Relaxed structures: P4/mmm CoPt(101) on P42/mnm RuO2(101)

2 cells of CoPt(101) on 1 of RuO2(101), with [10-1] along [010]; the film is strained by +1.9% and −2.3% in the plane and +0.2% along its normal. The learned potential PET-MAD placed the film on the substrate, for up to three pairs of terminations. DFT then relaxed up to 6 Å on each side of the interface, with the rest of the substrate held and the rest of the film rigid, and the same atoms of each slab alone.

The interface (12 Co, 20 O, 12 Pt and 10 Ru atoms), relaxed in r2SCAN+rVV10:
54
Lattice="4.4686 0 0 0 5.4444 0 0 0 38.4" pbc="T T F"
O 1.295 0.45 7.068
O 0.941 3.17 7.072
Ru 0.115 1.675 7.806
Ru 2.123 4.398 7.804
O 3.568 0.045 8.552
O 3.136 2.767 8.555
O 0.865 1.488 9.563
O 1.372 4.212 9.562
Ru 2.254 2.61 10.319
Ru 4.449 5.331 10.318
O 3.095 1.01 11.111
O 3.608 3.731 11.11
O 1.365 2.433 12.095
O 0.869 5.155 12.095
Ru 2.234 0.831 12.875
Ru 0 3.554 12.875
O 3.601 1.948 13.652
O 3.105 4.673 13.654
O 1.364 0.676 14.649
O 0.873 3.398 14.646
Ru 0.004 1.791 15.435
Ru 2.232 4.513 15.434
O 3.604 0.195 16.198
O 3.097 2.915 16.177
O 0.883 1.598 17.204
O 1.353 4.316 17.199
Ru 2.23 2.701 17.981
Ru 0.025 5.43 17.984
O 3.156 1.194 18.699
O 3.542 3.898 18.693
Co 3.386 1.321 20.534
Pt 1.177 2.712 20.473
Co 3.392 4.076 20.513
Pt 1.188 5.425 20.463
Co 1.84 1.355 22.628
Co 1.836 4.041 22.637
Pt 4.074 2.69 22.671
Pt 4.084 5.408 22.66
Co 0.301 1.316 24.844
Pt 2.542 2.68 24.828
Co 0.306 4.043 24.835
Pt 2.543 5.403 24.815
Co 3.252 1.316 27.003
Pt 1.018 2.677 27.003
Co 3.252 4.038 27.003
Pt 1.018 5.4 27.003
Co 1.727 1.316 29.176
Pt 3.961 2.677 29.176
Co 1.727 4.038 29.176
Pt 3.961 5.4 29.176
Co 0.201 1.316 31.349
Pt 2.436 2.677 31.349
Co 0.201 4.038 31.349
Pt 2.436 5.4 31.349

The strained slab of P4/mmm CoPt(101) alone (12 Co and 12 Pt atoms), relaxed in r2SCAN+rVV10:
24
Lattice="4.4686 0 0 0 5.4444 0 0 0 24" pbc="T T F"
Pt 1.196 2.694 6.546
Pt 1.196 5.416 6.546
Co 3.382 1.34 6.624
Co 3.382 4.062 6.624
Co 1.835 1.318 8.704
Pt 4.087 2.681 8.747
Co 1.835 4.04 8.704
Pt 4.087 5.403 8.747
Co 0.323 1.323 10.91
Pt 2.561 2.686 10.906
Co 0.323 4.045 10.91
Pt 2.561 5.408 10.906
Co 3.272 1.327 13.087
Pt 1.038 2.688 13.087
Co 3.272 4.049 13.087
Pt 1.038 5.41 13.087
Co 1.747 1.327 15.26
Pt 3.981 2.688 15.26
Co 1.747 4.049 15.26
Pt 3.981 5.41 15.26
Co 0.222 1.327 17.433
Pt 2.456 2.688 17.433
Co 0.222 4.049 17.433
Pt 2.456 5.41 17.433
